Relaxed structures from a DFT study of Ta(NMe2)5 adsorbed on bare C54-TiSi2(001)

They can include metastable forms and reference structures, such as a clean host or a free molecule. Learned potentials proposed many of the starting structures, and made any amorphous part.

A slab (C10H30N5Si64TaTi32), relaxed in rev-vdW-DF2 with the first 48 atoms held:
142
Lattice="12.6175 0 0 -1.7729 12.5619 0 0 0 30.168" pbc="T T F"
Si 4.99 0.255 5.028
Ti 2.255 0.785 5.028
Si 12.138 1.314 5.028
Si 9.5 1.826 5.028
Ti 6.765 2.355 5.028
Si 4.03 2.885 5.028
Si 1.392 3.396 5.028
Ti 11.275 3.926 5.028
Si 8.541 4.455 5.028
Si 5.902 4.967 5.028
Ti 3.168 5.496 5.028
Si 0.432 6.026 5.028
Si 10.412 6.536 5.028
Ti 7.678 7.066 5.028
Si 4.942 7.595 5.028
Si 2.305 8.107 5.028
Ti -0.43 8.636 5.028
Si 9.453 9.166 5.028
Si 6.814 9.677 5.028
Ti 4.08 10.207 5.028
Si 1.344 10.736 5.028
Si -1.293 11.247 5.028
Ti 8.59 11.777 5.028
Si 5.855 12.306 5.028
Ti 0 0 7.167
Si 9.883 0.53 7.167
Si 7.244 1.041 7.167
Ti 4.51 1.571 7.167
Si 1.775 2.1 7.167
Si 11.755 2.611 7.167
Ti 9.02 3.141 7.167
Si 6.285 3.67 7.167
Si 3.647 4.181 7.167
Ti 0.912 4.71 7.167
Si 10.795 5.24 7.167
Si 8.157 5.751 7.167
Ti 5.422 6.281 7.167
Si 2.688 6.811 7.167
Si 0.049 7.322 7.167
Ti 9.932 7.852 7.167
Si 7.197 8.381 7.167
Si 4.559 8.892 7.167
Ti 1.825 9.421 7.167
Si -0.91 9.951 7.167
Si 9.069 10.462 7.167
Ti 6.334 10.992 7.167
Si 3.6 11.521 7.167
Si 0.961 12.032 7.167
Si 3.565 0.577 9.348
Si 0.909 1.076 9.322
Si 8.109 2.074 9.308
Ti 2.711 3.141 9.292
Si 9.931 4.207 9.308
Si 4.513 5.205 9.322
Si 1.857 5.704 9.348
Ti -0.888 6.283 9.297
Si 8.991 6.864 9.335
Si 6.321 7.358 9.305
Si 0.918 8.348 9.329
Si 10.882 8.842 9.338
Ti 8.133 9.421 9.298
Si 5.385 10.001 9.338
Si 2.732 10.495 9.329
Si 9.946 11.485 9.305
Si 7.276 11.979 9.335
Ti 4.537 12.56 9.297
Ti 10.816 1.571 9.393
Si 5.446 2.568 9.356
Si -0.024 3.713 9.356
Ti 7.224 4.71 9.393
Ti 3.623 7.856 9.384
Ti 0.027 10.987 9.384
Si 11.313 0.029 11.435
Ti 8.647 0.742 11.432
Si 10.294 3.094 11.449
Si 7.746 3.187 11.449
Ti 9.393 5.539 11.432
Si 6.727 6.252 11.434
Si 4.162 6.371 11.437
Ti 5.794 8.676 11.442
Ti 10.473 10.167 11.442
Si -0.512 12.472 11.437
Si 5.896 1.189 11.516
Si 3.135 1.936 11.509
Ti 0.388 2.393 11.493
Ti 5.035 3.888 11.492
Si 2.287 4.345 11.509
Si -0.473 5.093 11.517
Ti 1.438 7.006 11.479
Si 11.283 7.488 11.529
Si 8.58 8.234 11.533
Si 3.097 9.355 11.477
Si 0.553 9.488 11.477
Si 7.687 10.609 11.533
Si 4.983 11.356 11.529
Ti 2.212 11.837 11.479
H -0.028 1.575 13.487
H 5.452 4.708 13.486
H 5.042 2.906 13.655
H 0.381 3.377 13.655
H 1.402 6.339 13.862
H 2.249 12.507 13.863
C 0.067 2.457 14.189
C 5.357 3.826 14.188
H 2.303 0.287 14.27
H 3.121 5.997 14.269
H 11.65 2.622 14.555
H 6.391 3.661 14.554
C 3.303 0.174 14.7
C 2.121 6.111 14.699
H 5.784 0.979 15.02
H -0.36 5.306 15.019
N 0.987 2.156 15.25
N 4.437 4.129 15.249
H 0.333 0.127 15.391
N 3.721 1.368 15.4
N 1.703 4.917 15.4
H 5.092 6.157 15.388
H 2.101 7.005 15.355
H 1.55 11.842 15.357
Ta 2.712 3.142 15.749
C 5.096 1.182 15.865
C 0.328 5.103 15.864
C 0.506 1.02 16.026
C 4.918 5.266 16.024
H 5.453 2.067 16.408
H -0.029 4.218 16.408
H 5.159 0.309 16.545
H 12.159 1.262 16.516
H 5.882 5.023 16.515
H 0.266 5.976 16.544
H 1.226 0.741 16.808
H 4.198 5.546 16.805
N 2.712 3.143 17.737
H 3.309 1.125 17.954
H 2.114 5.16 17.953
C 3.052 1.995 18.569
C 2.373 4.292 18.569
H 2.201 1.722 19.224
H 3.912 2.226 19.227
H 1.514 4.06 19.227
H 3.224 4.566 19.222

A slab (C10H30N5Si64TaTi32), relaxed in vdW-DF2 with the first 48 atoms held:
142
Lattice="12.8861 0 0 -1.8106 12.8293 0 0 0 30.81" pbc="T T F"
Si 5.096 0.261 5.135
Ti 2.303 0.802 5.135
Si 12.396 1.342 5.135
Si 9.702 1.865 5.135
Ti 6.909 2.405 5.135
Si 4.116 2.946 5.135
Si 1.421 3.468 5.135
Ti 11.515 4.009 5.135
Si 8.722 4.55 5.135
Si 6.028 5.072 5.135
Ti 3.235 5.613 5.135
Si 0.442 6.154 5.135
Si 10.634 6.676 5.135
Ti 7.841 7.217 5.135
Si 5.048 7.757 5.135
Si 2.354 8.28 5.135
Ti -0.44 8.82 5.135
Si 9.654 9.361 5.135
Si 6.959 9.883 5.135
Ti 4.166 10.424 5.135
Si 1.373 10.964 5.135
Si -1.321 11.486 5.135
Ti 8.773 12.027 5.135
Si 5.979 12.568 5.135
Ti 0 0 7.319
Si 10.093 0.541 7.319
Si 7.399 1.063 7.319
Ti 4.606 1.604 7.319
Si 1.813 2.144 7.319
Si 12.005 2.666 7.319
Ti 9.212 3.207 7.319
Si 6.419 3.749 7.319
Si 3.725 4.27 7.319
Ti 0.931 4.811 7.319
Si 11.025 5.352 7.319
Si 8.331 5.873 7.319
Ti 5.538 6.415 7.319
Si 2.745 6.956 7.319
Si 0.05 7.478 7.319
Ti 10.144 8.019 7.319
Si 7.35 8.559 7.319
Si 4.656 9.081 7.319
Ti 1.864 9.622 7.319
Si -0.929 10.163 7.319
Si 9.262 10.685 7.319
Ti 6.469 11.226 7.319
Si 3.677 11.766 7.319
Si 0.982 12.288 7.319
Si 5.553 2.629 9.434
Si 4.73 5.206 9.44
Si 3.667 0.566 9.478
Ti 11.046 1.583 9.52
Si 8.222 2.24 9.497
Si 0.038 3.752 9.503
Si 10.216 4.221 9.512
Si 1.783 5.894 9.46
Ti -0.898 6.419 9.529
Si 9.139 6.999 9.547
Si 0.924 8.586 9.481
Si 11.107 9.013 9.505
Si 2.838 10.604 9.495
Si 10.221 11.732 9.485
Si 7.282 12.341 9.472
Si 0.902 1.069 9.58
Ti 2.77 3.225 9.595
Ti 7.364 4.862 9.564
Si 6.519 7.446 9.563
Ti 3.752 7.976 9.555
Ti 8.302 9.652 9.621
Si 5.537 10.229 9.561
Ti 0.01 11.241 9.561
Ti 4.613 12.815 9.553
Si 3.34 5.62 11.382
Si 8.775 12.198 11.381
Ti 8.523 0.917 11.584
Ti 9.8 5.597 11.608
Ti 1.374 7.223 11.595
Ti 10.706 10.383 11.634
Ti 2.208 11.942 11.557
Si 3.138 1.509 11.65
Ti 0.427 2.543 11.666
Si 10.52 2.992 11.656
Si 8.122 3.516 11.728
Ti 5.316 3.732 11.652
Si 5.854 6.28 11.737
Ti 6.053 8.891 11.669
Si 3.172 9.437 11.66
Si 0.646 9.719 11.657
Si 11.52 7.889 11.768
Si 8.959 8.052 11.811
Si -0.793 12.798 11.779
Si 4.944 11.282 11.881
Si 6.007 0.628 12.214
Si -0.592 5.699 12.175
Si 2.698 3.612 12.547
Si 8.189 10.118 12.541
H 5.608 4.049 14.031
H -0.019 2.415 14.109
H 1.778 6.616 14.431
H 0.31 4.105 14.582
H 5.143 2.452 14.682
H 3.438 6.043 14.683
H 3.779 0.081 14.786
H 2.119 0.687 14.916
C -0.007 3.14 14.967
C 5.518 3.432 14.963
C 2.542 6.381 15.197
H 11.83 3.213 15.291
H 6.55 3.328 15.333
C 2.989 0.382 15.494
H 5.547 6.004 15.624
H 2.764 7.325 15.718
N 4.651 4.078 15.936
H 0.043 0.698 15.982
N 0.864 2.68 16.036
H 0.025 6.048 15.96
N 2.047 5.358 16.127
H 0.917 12.316 16.08
H 5.477 0.763 16.322
N 3.454 1.474 16.363
C 5.297 5.308 16.44
Ta 2.753 3.432 16.553
C 0.257 1.507 16.698
C 0.779 5.829 16.73
C 4.699 1.054 17.043
H 6.235 5.059 16.955
H 4.65 5.832 17.142
H 12.19 1.788 17.167
H 0.946 6.757 17.296
H 0.37 5.081 17.409
H 0.913 1.107 17.469
H 4.508 0.181 17.683
H 5.093 1.858 17.666
N 2.758 3.56 18.574
H 2.925 5.675 18.67
H 2.593 1.476 18.949
C 2.872 4.819 19.338
C 2.646 2.413 19.498
H 3.775 4.81 19.965
H 2.007 4.95 20.002
H 1.745 2.504 20.12
H 3.513 2.372 20.172

A slab (C10H30N5Si64TaTi32), relaxed in optB88-vdW with the first 48 atoms held:
142
Lattice="12.6778 0 0 -1.7814 12.6219 0 0 0 30.312" pbc="T T F"
Si 5.014 0.257 5.052
Ti 2.265 0.789 5.052
Si 12.195 1.321 5.052
Si 9.545 1.835 5.052
Ti 6.797 2.366 5.052
Si 4.05 2.899 5.052
Si 1.398 3.412 5.052
Ti 11.329 3.945 5.052
Si 8.581 4.476 5.052
Si 5.93 4.99 5.052
Ti 3.183 5.522 5.052
Si 0.434 6.054 5.052
Si 10.462 6.568 5.052
Ti 7.714 7.1 5.052
Si 4.966 7.632 5.052
Si 2.316 8.146 5.052
Ti -0.433 8.677 5.052
Si 9.498 9.21 5.052
Si 6.847 9.723 5.052
Ti 4.099 10.256 5.052
Si 1.351 10.787 5.052
Si -1.299 11.3 5.052
Ti 8.631 11.833 5.052
Si 5.883 12.365 5.052
Ti 0 0 7.201
Si 9.93 0.532 7.201
Si 7.279 1.046 7.201
Ti 4.532 1.578 7.201
Si 1.783 2.11 7.201
Si 11.811 2.623 7.201
Ti 9.063 3.156 7.201
Si 6.315 3.688 7.201
Si 3.665 4.201 7.201
Ti 0.916 4.733 7.201
Si 10.847 5.265 7.201
Si 8.196 5.779 7.201
Ti 5.448 6.311 7.201
Si 2.701 6.843 7.201
Si 0.049 7.357 7.201
Ti 9.98 7.889 7.201
Si 7.231 8.421 7.201
Si 4.581 8.934 7.201
Ti 1.834 9.466 7.201
Si -0.914 9.999 7.201
Si 9.113 10.512 7.201
Ti 6.364 11.045 7.201
Si 3.617 11.576 7.201
Si 0.966 12.089 7.201
Si 8.152 2.083 9.349
Ti 2.724 3.156 9.324
Si 9.975 4.228 9.349
Ti -0.892 6.313 9.331
Si 6.347 7.393 9.346
Ti 8.172 9.467 9.333
Si 9.997 11.54 9.347
Ti 4.558 12.62 9.331
Si 3.581 0.59 9.389
Si 0.909 1.083 9.361
Ti 10.867 1.579 9.443
Si 5.473 2.571 9.398
Si -0.025 3.74 9.398
Ti 7.259 4.732 9.443
Si 4.54 5.228 9.361
Si 1.867 5.722 9.389
Si 9.035 6.904 9.374
Ti 3.64 7.893 9.436
Si 0.927 8.386 9.371
Si 10.935 8.876 9.378
Si 5.41 10.057 9.377
Si 2.74 10.547 9.371
Ti 0.027 11.04 9.436
Si 7.31 12.03 9.374
Si 11.374 0.004 11.492
Ti 8.703 0.741 11.464
Ti 0.378 2.41 11.523
Si 10.335 3.132 11.502
Si 7.792 3.179 11.501
Ti 5.071 3.902 11.523
Ti 9.423 5.57 11.464
Si 6.754 6.309 11.491
Si 4.196 6.376 11.484
Ti 1.455 7.03 11.51
Ti 5.808 8.725 11.472
Si 3.101 9.431 11.532
Si 0.566 9.502 11.531
Ti 10.537 10.208 11.472
Ti 2.212 11.903 11.51
Si -0.529 12.558 11.485
Si 5.939 1.164 11.582
Si 3.142 1.971 11.567
Si 2.308 4.34 11.567
Si -0.49 5.148 11.582
Si 11.34 7.499 11.593
Si 8.611 8.3 11.6
Si 7.734 10.634 11.6
Si 5.005 11.434 11.593
H -0.026 1.629 13.564
H 5.481 4.69 13.557
H 5.07 2.904 13.74
H 0.382 3.415 13.743
H 1.447 6.374 13.938
H 2.22 12.569 13.94
H 2.294 0.313 14.341
C 0.066 2.5 14.271
C 5.387 3.82 14.266
H 3.156 6.01 14.333
H 11.714 2.664 14.638
H 6.417 3.655 14.633
C 3.288 0.184 14.772
C 2.164 6.139 14.767
H 5.78 0.968 15.098
H -0.327 5.354 15.101
N 0.988 2.19 15.332
N 4.466 4.134 15.327
H 2.162 7.03 15.422
H 1.51 11.916 15.429
H 0.319 0.167 15.472
N 3.719 1.376 15.477
N 1.735 4.949 15.476
H 5.135 6.157 15.459
Ta 2.727 3.163 15.826
C 5.095 1.171 15.941
C 0.36 5.153 15.943
C 0.502 1.052 16.108
C 4.954 5.274 16.099
H 5.459 2.047 16.488
H -0.002 4.279 16.493
H 5.148 0.296 16.613
H 12.223 1.301 16.603
H 5.912 5.027 16.592
H 0.309 6.03 16.614
H 1.222 0.766 16.881
H 4.236 5.562 16.873
N 2.731 3.164 17.817
H 3.314 1.145 18.038
H 2.148 5.185 18.035
C 3.071 2.014 18.651
C 2.395 4.317 18.65
H 2.227 1.751 19.312
H 3.937 2.241 19.297
H 1.533 4.091 19.301
H 3.243 4.582 19.306

The free adsorbate (C10H30N5Ta), relaxed in optB88-vdW:
46
C10H30N5Ta
Ta 0.014 0.032 -0.02
C 0.098 1.579 2.636
N -0.608 0.592 1.836
C -1.725 0.021 2.564
H 0.449 1.17 3.601
H 0.974 1.964 2.102
H -0.563 2.434 2.869
H -2.293 -0.664 1.926
H -2.413 0.807 2.926
H -1.39 -0.543 3.455
C 2.903 -0.903 0.058
N 1.754 -0.58 0.901
C 2.02 -0.995 2.267
H 3.805 -0.369 0.406
H 2.719 -0.618 -0.984
H 3.137 -1.983 0.08
H 1.137 -0.853 2.893
H 2.861 -0.428 2.709
H 2.304 -2.063 2.312
C -2.876 -0.922 -1.043
N -1.961 0.117 -0.605
C -2.705 1.346 -0.342
H -2.355 -1.876 -1.15
H -3.349 -0.669 -2.01
H -3.699 -1.061 -0.317
H -3.209 1.701 -1.259
H -2.039 2.141 0.01
H -3.489 1.195 0.421
C 1.92 2.353 -0.666
N 0.718 1.607 -1.026
C 0.099 2.172 -2.222
H 2.403 1.91 0.209
H 1.677 3.405 -0.437
H 2.646 2.356 -1.498
H 0.785 2.115 -3.085
H -0.82 1.636 -2.473
H -0.151 3.237 -2.071
C -0.132 -1.655 -2.588
N 0.135 -1.652 -1.158
C 0.399 -2.992 -0.667
H -0.386 -0.65 -2.942
H 0.757 -1.999 -3.147
H -0.966 -2.327 -2.862
H -0.484 -3.651 -0.775
H 1.224 -3.47 -1.227
H 0.673 -2.967 0.393

A slab (C10H30N5Si64TaTi32), relaxed in rev-vdW-DF2 with the first 48 atoms held:
142
Lattice="12.6175 0 0 -1.7729 12.5619 0 0 0 30.168" pbc="T T F"
Si 4.99 0.255 5.028
Ti 2.255 0.785 5.028
Si 12.138 1.314 5.028
Si 9.5 1.826 5.028
Ti 6.765 2.355 5.028
Si 4.03 2.885 5.028
Si 1.392 3.396 5.028
Ti 11.275 3.926 5.028
Si 8.541 4.455 5.028
Si 5.902 4.967 5.028
Ti 3.168 5.496 5.028
Si 0.432 6.026 5.028
Si 10.412 6.536 5.028
Ti 7.678 7.066 5.028
Si 4.942 7.595 5.028
Si 2.305 8.107 5.028
Ti -0.43 8.636 5.028
Si 9.453 9.166 5.028
Si 6.814 9.677 5.028
Ti 4.08 10.207 5.028
Si 1.344 10.736 5.028
Si -1.293 11.247 5.028
Ti 8.59 11.777 5.028
Si 5.855 12.306 5.028
Ti 0 0 7.167
Si 9.883 0.53 7.167
Si 7.244 1.041 7.167
Ti 4.51 1.571 7.167
Si 1.775 2.1 7.167
Si 11.755 2.611 7.167
Ti 9.02 3.141 7.167
Si 6.285 3.67 7.167
Si 3.647 4.181 7.167
Ti 0.912 4.71 7.167
Si 10.795 5.24 7.167
Si 8.157 5.751 7.167
Ti 5.422 6.281 7.167
Si 2.688 6.811 7.167
Si 0.049 7.322 7.167
Ti 9.932 7.852 7.167
Si 7.197 8.381 7.167
Si 4.559 8.892 7.167
Ti 1.825 9.421 7.167
Si -0.91 9.951 7.167
Si 9.069 10.462 7.167
Ti 6.334 10.992 7.167
Si 3.6 11.521 7.167
Si 0.961 12.032 7.167
Si 3.605 0.504 9.29
Si 0.936 1.006 9.321
Ti 10.82 1.577 9.296
Si 8.067 2.143 9.343
Si -0.013 3.652 9.289
Ti 7.225 4.721 9.347
Si 4.51 5.186 9.35
Si 1.828 5.762 9.277
Si 0.899 8.437 9.312
Si 10.833 8.949 9.281
Ti 8.142 9.433 9.343
Si 2.78 10.453 9.301
Ti 0.023 11.008 9.295
Si 9.897 11.567 9.343
Si 7.25 12.064 9.291
Ti 4.544 12.543 9.312
Si 5.432 2.631 9.363
Ti 2.69 3.133 9.37
Si 9.937 4.172 9.387
Ti -0.866 6.281 9.374
Si 9.028 6.772 9.368
Si 6.355 7.295 9.429
Ti 3.616 7.845 9.358
Si 5.427 9.913 9.378
Si 5.811 1.293 11.415
Si 3.202 1.641 11.391
Ti 0.501 2.327 11.417
Si 2.113 4.635 11.381
Si -0.422 4.751 11.413
Si 4.14 6.386 11.425
Ti 1.33 7.105 11.378
Si 11.284 7.819 11.356
Si 8.662 8.048 11.431
Si 3.044 9.261 11.419
Si 7.562 10.891 11.362
Ti 2.298 11.774 11.443
Si 11.261 0.332 11.514
Ti 8.527 0.803 11.453
Si 10.356 2.765 11.513
Si 7.688 3.396 11.493
Si 0.476 9.742 11.486
Ti 10.367 10.234 11.46
Si 4.987 11.19 11.482
Si -0.472 12.274 11.476
Ti 4.851 3.844 11.71
Ti 9.501 5.509 11.663
Si 6.778 5.899 11.662
Ti 5.99 8.587 11.71
H 9.075 10.28 13.186
N 4.345 3.421 13.599
H 10.754 9.606 13.604
N 9.712 5.68 13.801
Ta 7.888 7.079 13.754
H 2.936 4.981 13.892
H 11.133 7.275 13.899
N 6.056 8.511 13.853
H 5.809 1.932 13.996
H 3.918 8.513 14.028
C 9.704 9.795 13.975
H -0.787 5.637 14.056
H 4.684 6.894 14.096
H 7.116 10.343 14.133
H 8.749 3.806 14.152
H 4.13 1.422 14.306
H 2.346 3.356 14.344
C 3.24 4.021 14.332
C 10.96 6.274 14.316
C 4.834 2.282 14.364
H 10.511 3.786 14.362
C 4.798 7.945 14.391
H 5.361 10.459 14.388
H 6.762 4.177 14.456
C 9.598 4.392 14.515
N 9.063 8.601 14.465
C 6.245 9.808 14.529
H 9.807 10.564 14.763
N 7.033 6.085 15.322
H 4.944 2.539 15.435
H 3.515 4.201 15.391
C 6.654 4.688 15.418
H 10.932 6.349 15.42
H 4.781 8.004 15.493
H 9.479 4.563 15.603
H 6.386 9.673 15.62
H 5.591 4.618 15.713
C 9.359 8.467 15.898
H 10.445 8.561 16.081
H 7.244 4.147 16.187
H 9.055 7.485 16.282
H 6.806 7.831 16.517
H 8.848 9.251 16.491
C 6.691 6.742 16.574
H 5.647 6.521 16.871
H 7.341 6.378 17.398

A slab (C10H30N5Si64TaTi32), relaxed in vdW-DF2 with the first 48 atoms held:
142
Lattice="12.8861 0 0 -1.8106 12.8293 0 0 0 30.81" pbc="T T F"
Si 5.096 0.261 5.135
Ti 2.303 0.802 5.135
Si 12.396 1.342 5.135
Si 9.702 1.865 5.135
Ti 6.909 2.405 5.135
Si 4.116 2.946 5.135
Si 1.421 3.468 5.135
Ti 11.515 4.009 5.135
Si 8.722 4.55 5.135
Si 6.028 5.072 5.135
Ti 3.235 5.613 5.135
Si 0.442 6.154 5.135
Si 10.634 6.676 5.135
Ti 7.841 7.217 5.135
Si 5.048 7.757 5.135
Si 2.354 8.28 5.135
Ti -0.44 8.82 5.135
Si 9.654 9.361 5.135
Si 6.959 9.883 5.135
Ti 4.166 10.424 5.135
Si 1.373 10.964 5.135
Si -1.321 11.486 5.135
Ti 8.773 12.027 5.135
Si 5.979 12.568 5.135
Ti 0 0 7.319
Si 10.093 0.541 7.319
Si 7.399 1.063 7.319
Ti 4.606 1.604 7.319
Si 1.813 2.144 7.319
Si 12.005 2.666 7.319
Ti 9.212 3.207 7.319
Si 6.419 3.749 7.319
Si 3.725 4.27 7.319
Ti 0.931 4.811 7.319
Si 11.025 5.352 7.319
Si 8.331 5.873 7.319
Ti 5.538 6.415 7.319
Si 2.745 6.956 7.319
Si 0.05 7.478 7.319
Ti 10.144 8.019 7.319
Si 7.35 8.559 7.319
Si 4.656 9.081 7.319
Ti 1.864 9.622 7.319
Si -0.929 10.163 7.319
Si 9.262 10.685 7.319
Ti 6.469 11.226 7.319
Si 3.677 11.766 7.319
Si 0.982 12.288 7.319
Si 11.112 9.084 9.448
Si 3.767 0.471 9.453
Si 0.791 1.103 9.48
Si 8.243 2.237 9.47
Ti 2.725 3.203 9.531
Si -0.085 3.783 9.472
Si 4.545 5.242 9.506
Si 1.963 5.851 9.505
Ti -0.86 6.417 9.536
Si 6.565 7.5 9.495
Ti 3.757 7.961 9.514
Si 0.953 8.613 9.478
Si 2.862 10.602 9.473
Si 10.296 11.757 9.479
Si 7.296 12.329 9.453
Ti 4.63 12.822 9.534
Ti 11.003 1.615 9.59
Si 5.43 2.705 9.636
Si 10.139 4.292 9.557
Ti 7.323 4.88 9.594
Si 9.165 6.957 9.637
Ti 8.34 9.632 9.558
Si 5.618 10.136 9.594
Ti 0.055 11.244 9.582
Si 8.751 11.944 11.328
Si 2.365 0.934 11.358
Si 5.301 6.42 11.445
Ti 1.319 7.201 11.548
Si 11.496 7.939 11.55
Ti 8.622 0.84 11.594
Ti 0.359 2.457 11.596
Si -0.248 4.938 11.632
Si 3.321 9.434 11.603
Ti 10.745 10.395 11.6
Ti 2.449 11.941 11.614
Si 5.656 1.356 11.68
Si 10.179 3.093 11.705
Si 7.517 3.152 11.686
Si 2.26 4.713 11.651
Si 0.794 9.745 11.72
Si 5.366 11.384 11.677
Si 8.866 8.286 11.752
Ti 9.864 5.73 11.937
Ti 6.127 8.812 11.892
Ti 4.901 3.9 12.136
Si 7.236 5.403 12.407
Si 11.157 1.119 12.578
Si -0.082 11.759 12.578
H 9.343 10.301 13.7
N 4.356 3.584 14.026
N 6.24 8.615 14.071
N 10.073 5.883 14.156
Ta 8.214 7.276 14.207
H 3.237 5.381 14.26
H 4.91 6.957 14.311
H 11.496 7.489 14.295
H 4.107 8.539 14.337
H 7.178 10.539 14.269
H 5.469 1.807 14.402
H -0.68 5.865 14.379
H 9.107 3.997 14.507
H 10.907 10.013 14.534
C 5.005 7.987 14.646
H 10.863 3.959 14.672
C 11.346 6.481 14.675
C 6.393 9.953 14.741
C 9.812 10.04 14.652
H 5.461 10.525 14.669
C 3.46 4.464 14.802
C 4.689 2.411 14.86
C 9.966 4.562 14.855
H 3.805 1.77 15.006
H 2.505 3.958 15.021
H 7.126 4.359 15.165
N 9.295 8.756 15.157
H 9.589 10.861 15.35
H 5.032 7.996 15.74
H 3.912 4.736 15.768
H 11.334 6.516 15.771
H 6.639 9.836 15.804
H 5.035 2.726 15.855
H 9.873 4.713 15.939
N 7.408 6.346 15.879
C 7.022 4.934 16.08
H 5.972 4.877 16.395
C 9.802 8.597 16.547
H 10.887 8.756 16.576
H 7.626 4.466 16.87
H 9.596 7.604 16.936
H 7.204 8.156 17.002
C 7.042 7.086 17.109
H 9.342 9.342 17.21
H 5.987 6.923 17.364
H 7.639 6.731 17.962

A slab (C10H30N5Si64TaTi32), relaxed in optB88-vdW with the first 48 atoms held:
142
Lattice="12.6778 0 0 -1.7814 12.6219 0 0 0 30.312" pbc="T T F"
Si 5.014 0.257 5.052
Ti 2.265 0.789 5.052
Si 12.195 1.321 5.052
Si 9.545 1.835 5.052
Ti 6.797 2.366 5.052
Si 4.05 2.899 5.052
Si 1.398 3.412 5.052
Ti 11.329 3.945 5.052
Si 8.581 4.476 5.052
Si 5.93 4.99 5.052
Ti 3.183 5.522 5.052
Si 0.434 6.054 5.052
Si 10.462 6.568 5.052
Ti 7.714 7.1 5.052
Si 4.966 7.632 5.052
Si 2.316 8.146 5.052
Ti -0.433 8.677 5.052
Si 9.498 9.21 5.052
Si 6.847 9.723 5.052
Ti 4.099 10.256 5.052
Si 1.351 10.787 5.052
Si -1.299 11.3 5.052
Ti 8.631 11.833 5.052
Si 5.883 12.365 5.052
Ti 0 0 7.201
Si 9.93 0.532 7.201
Si 7.279 1.046 7.201
Ti 4.532 1.578 7.201
Si 1.783 2.11 7.201
Si 11.811 2.623 7.201
Ti 9.063 3.156 7.201
Si 6.315 3.688 7.201
Si 3.665 4.201 7.201
Ti 0.916 4.733 7.201
Si 10.847 5.265 7.201
Si 8.196 5.779 7.201
Ti 5.448 6.311 7.201
Si 2.701 6.843 7.201
Si 0.049 7.357 7.201
Ti 9.98 7.889 7.201
Si 7.231 8.421 7.201
Si 4.581 8.934 7.201
Ti 1.834 9.466 7.201
Si -0.914 9.999 7.201
Si 9.113 10.512 7.201
Ti 6.364 11.045 7.201
Si 3.617 11.576 7.201
Si 0.966 12.089 7.201
Si 3.626 0.513 9.325
Ti 10.872 1.581 9.327
Si -0.01 3.664 9.329
Si 1.833 5.789 9.32
Si 10.88 9.002 9.318
Si 2.796 10.495 9.343
Ti 0.024 11.063 9.317
Si 7.277 12.12 9.327
Si 0.938 1 9.364
Si 8.103 2.17 9.386
Si 5.444 2.671 9.393
Ti 2.693 3.152 9.414
Si 9.987 4.182 9.434
Ti 7.265 4.745 9.379
Si 4.529 5.212 9.389
Ti -0.867 6.312 9.424
Si 9.078 6.799 9.414
Ti 3.627 7.885 9.4
Si 0.901 8.491 9.353
Ti 8.184 9.476 9.397
Si 5.465 9.931 9.404
Si 9.946 11.63 9.385
Ti 4.569 12.598 9.386
Si 6.389 7.317 9.47
Si 5.813 1.383 11.439
Si 3.21 1.639 11.434
Ti 0.511 2.325 11.45
Si 2.115 4.678 11.438
Ti 1.311 7.144 11.409
Si 11.349 7.893 11.399
Si 7.604 10.98 11.411
Ti 8.539 0.809 11.474
Si -0.417 4.743 11.461
Si 4.186 6.419 11.459
Si 8.733 8.06 11.483
Si 2.968 9.298 11.48
Ti 10.408 10.298 11.495
Si 5.029 11.114 11.51
Ti 2.338 11.842 11.467
Si -0.418 12.283 11.545
Si 11.3 0.35 11.572
Si 10.409 2.73 11.576
Si 7.737 3.44 11.552
Si 0.444 9.879 11.579
Ti 9.566 5.521 11.711
Si 6.829 5.876 11.731
Ti 4.855 3.874 11.776
Ti 6.043 8.599 11.751
H 9.098 10.266 13.249
N 4.353 3.495 13.674
Ta 7.951 7.079 13.812
H 10.774 9.695 13.755
N 9.795 5.693 13.853
H 11.196 7.306 13.94
N 6.105 8.5 13.903
H 3.02 5.119 13.967
H 5.724 1.918 14.058
H -0.761 5.681 14.084
H 3.966 8.474 14.066
C 9.708 9.832 14.072
H 8.86 3.81 14.222
H 4.753 6.871 14.155
H 7.133 10.353 14.178
H 4.025 1.517 14.399
C 4.782 2.327 14.44
H 10.619 3.812 14.418
C 3.295 4.163 14.424
C 11.045 6.305 14.354
C 4.848 7.923 14.439
H 2.379 3.538 14.48
H 6.852 4.144 14.529
N 9.106 8.608 14.548
H 5.386 10.432 14.462
C 9.703 4.405 14.575
C 6.283 9.8 14.585
H 9.725 10.614 14.85
N 7.108 6.063 15.375
H 4.927 2.581 15.503
H 3.61 4.361 15.465
C 6.752 4.658 15.487
H 11.029 6.377 15.455
H 4.824 7.992 15.537
H 9.592 4.579 15.659
H 6.446 9.662 15.669
H 5.701 4.574 15.803
C 9.432 8.46 15.976
H 10.516 8.579 16.139
H 7.364 4.135 16.246
H 9.158 7.469 16.35
C 6.761 6.727 16.627
H 6.873 7.813 16.562
H 8.916 9.222 16.586
H 5.719 6.506 16.919
H 7.408 6.37 17.45
